Relaxed surfaces of Pd5SiLa (P4/mmm)

Miller indices refer to the conventional cell with roughly a = 4.1 Å, c = 7.3 Å. A slab's termination, or an adsorbate's site, needn't be the most stable one. Unless it was free, the lattice is the bulk crystal's, which may come from another functional.

A (112) slab (4 La, 20 Pd and 4 Si atoms), relaxed in RPBE:
28
Lattice="5.8586 0 0 0 9.3936 0 0 0 23.0323" pbc="T T F"
La 2.929 5.754 7.827
Pd 1.464 2.959 7.915
Pd 4.394 2.959 7.915
Pd 0 5.802 8.094
Si 2.929 0.995 8.297
Pd 1.455 8.421 8.387
Pd 4.403 8.421 8.387
Pd 1.441 1.198 10.223
Pd 4.418 1.198 10.223
La 0 3.893 10.31
Pd 2.929 3.938 10.266
Si 0 8.571 10.397
Pd 1.499 6.59 10.577
Pd 4.359 6.59 10.577
Pd 1.43 8.802 12.456
Pd 4.429 8.802 12.456
Si 2.929 6.821 12.636
La 2.929 2.105 12.722
Pd 0 2.061 12.766
Pd 1.489 4.8 12.809
Pd 4.37 4.8 12.809
Pd 1.474 6.971 14.645
Pd 4.384 6.971 14.645
Si 0 5.003 14.736
Pd 2.929 0.196 14.938
Pd 1.465 3.04 15.118
Pd 4.394 3.04 15.118
La 0 0.244 15.205

A (112) slab with O added as an adsorbate (4 La, 1 O, 20 Pd and 4 Si atoms), relaxed in RPBE with the first 14 atoms held:
29
Lattice="5.8586 0 0 0 9.3936 0 0 0 23.0323" pbc="T T F"
La 2.929 5.754 6.577
Pd 1.464 2.959 6.665
Pd 4.394 2.959 6.665
Pd 0 5.802 6.844
Si 2.929 0.995 7.047
Pd 1.455 8.421 7.137
Pd 4.403 8.421 7.137
Pd 1.441 1.198 8.973
Pd 4.418 1.198 8.973
Pd 2.929 3.938 9.016
La 0 3.893 9.06
Si 0 8.571 9.147
Pd 1.499 6.59 9.327
Pd 4.359 6.59 9.327
Pd 1.42 8.804 11.202
Pd 4.447 8.808 11.209
Si 2.935 6.844 11.346
Pd 1.502 4.791 11.512
Pd 4.351 4.791 11.487
La 2.895 2.06 11.591
Pd 5.821 2.081 11.559
Pd 4.372 6.932 13.34
Si 0.002 5.089 13.393
Pd 1.508 6.944 13.352
Pd 3.051 9.363 13.659
Pd 1.405 3.29 13.935
Pd 4.336 3.32 13.889
La 0.03 0.317 14.213
O 1.775 1.315 14.84

A (112) slab with O added as an adsorbate (4 La, 1 O, 20 Pd and 4 Si atoms), relaxed in RPBE with the first 14 atoms held:
29
Lattice="5.8586 0 0 0 9.3936 0 0 0 23.0323" pbc="T T F"
La 2.929 5.754 6.577
Pd 1.464 2.959 6.665
Pd 4.394 2.959 6.665
Pd 0 5.802 6.844
Si 2.929 0.995 7.047
Pd 1.455 8.421 7.137
Pd 4.403 8.421 7.137
Pd 1.441 1.198 8.973
Pd 4.418 1.198 8.973
Pd 2.929 3.938 9.016
La 0 3.893 9.06
Si 0 8.571 9.147
Pd 1.499 6.59 9.327
Pd 4.359 6.59 9.327
Pd 1.43 8.806 11.171
Pd 4.427 8.805 11.171
La 2.929 2.074 11.446
Si 2.928 6.821 11.353
Pd 5.858 2.029 11.51
Pd 1.474 4.761 11.63
Pd 4.382 4.761 11.629
Pd 1.496 7.008 13.314
Pd 4.357 7.007 13.314
Si 5.857 4.617 13.577
Pd 2.928 0.127 13.663
Pd 1.481 2.744 13.914
Pd 4.372 2.745 13.914
La 5.856 0.039 13.974
O 0 5.809 14.706

A (112) slab with O added as an adsorbate (4 La, 1 O, 20 Pd and 4 Si atoms), relaxed in RPBE with the first 14 atoms held:
29
Lattice="5.8586 0 0 0 9.3936 0 0 0 23.0323" pbc="T T F"
La 2.929 5.754 6.577
Pd 1.464 2.959 6.665
Pd 4.394 2.959 6.665
Pd 0 5.802 6.844
Si 2.929 0.995 7.047
Pd 1.455 8.421 7.137
Pd 4.403 8.421 7.137
Pd 1.441 1.198 8.973
Pd 4.418 1.198 8.973
Pd 2.929 3.938 9.016
La 0 3.893 9.06
Si 0 8.571 9.147
Pd 1.499 6.59 9.327
Pd 4.359 6.59 9.327
Pd 1.4 8.817 11.235
Pd 4.438 8.792 11.186
Si 2.927 6.871 11.39
La 2.934 2.066 11.507
Pd 1.489 4.777 11.479
Pd 4.312 4.855 11.541
Pd 0.004 2.068 11.565
Si 5.836 4.994 13.374
Pd 1.487 6.859 13.357
Pd 4.394 6.904 13.482
Pd 2.9 9.346 13.592
Pd 4.415 3.139 13.888
Pd 1.529 3.236 13.877
La 0.148 0.306 14.297
O 4.407 8.559 14.974

A (112) slab with CO added as an adsorbate (1 C, 4 La, 1 O, 20 Pd and 4 Si atoms), relaxed in RPBE with the first 14 atoms held:
30
Lattice="5.8586 0 0 0 9.3936 0 0 0 23.0323" pbc="T T F"
La 2.929 5.754 6.577
Pd 1.464 2.959 6.665
Pd 4.394 2.959 6.665
Pd 0 5.802 6.844
Si 2.929 0.995 7.047
Pd 1.455 8.421 7.137
Pd 4.403 8.421 7.137
Pd 1.441 1.198 8.973
Pd 4.418 1.198 8.973
Pd 2.929 3.938 9.016
La 0 3.893 9.06
Si 0 8.571 9.147
Pd 1.499 6.59 9.327
Pd 4.359 6.59 9.327
Pd 1.433 8.81 11.216
Pd 4.426 8.81 11.217
Si 2.929 6.792 11.362
La 2.929 2.093 11.45
Pd 0 2.057 11.569
Pd 1.481 4.77 11.577
Pd 4.378 4.77 11.577
Pd 1.477 6.963 13.38
Pd 4.382 6.963 13.38
Si 0 5.001 13.517
Pd 2.929 0.161 13.679
La 0 0.143 13.952
Pd 1.488 3.004 13.956
Pd 4.371 3.004 13.955
C 2.93 2.742 15.393
O 2.93 2.676 16.571

A (112) slab with CO added as an adsorbate (1 C, 4 La, 1 O, 20 Pd and 4 Si atoms), relaxed in RPBE with the first 14 atoms held:
30
Lattice="5.8586 0 0 0 9.3936 0 0 0 23.0323" pbc="T T F"
La 2.929 5.754 6.577
Pd 1.464 2.959 6.665
Pd 4.394 2.959 6.665
Pd 0 5.802 6.844
Si 2.929 0.995 7.047
Pd 1.455 8.421 7.137
Pd 4.403 8.421 7.137
Pd 1.441 1.198 8.973
Pd 4.418 1.198 8.973
Pd 2.929 3.938 9.016
La 0 3.893 9.06
Si 0 8.571 9.147
Pd 1.499 6.59 9.327
Pd 4.359 6.59 9.327
Pd 1.44 8.81 11.228
Pd 4.42 8.809 11.228
La 2.93 2.107 11.413
Si 2.93 6.794 11.365
Pd 0 2.042 11.538
Pd 1.483 4.777 11.595
Pd 4.377 4.777 11.595
Pd 1.486 6.976 13.398
Pd 4.375 6.976 13.398
Si 0.001 5.01 13.526
Pd 2.93 0.336 13.789
La 0.001 0.115 13.94
Pd 1.477 2.966 13.913
Pd 4.383 2.968 13.914
C 2.93 2.105 15.175
O 2.932 2.012 16.366
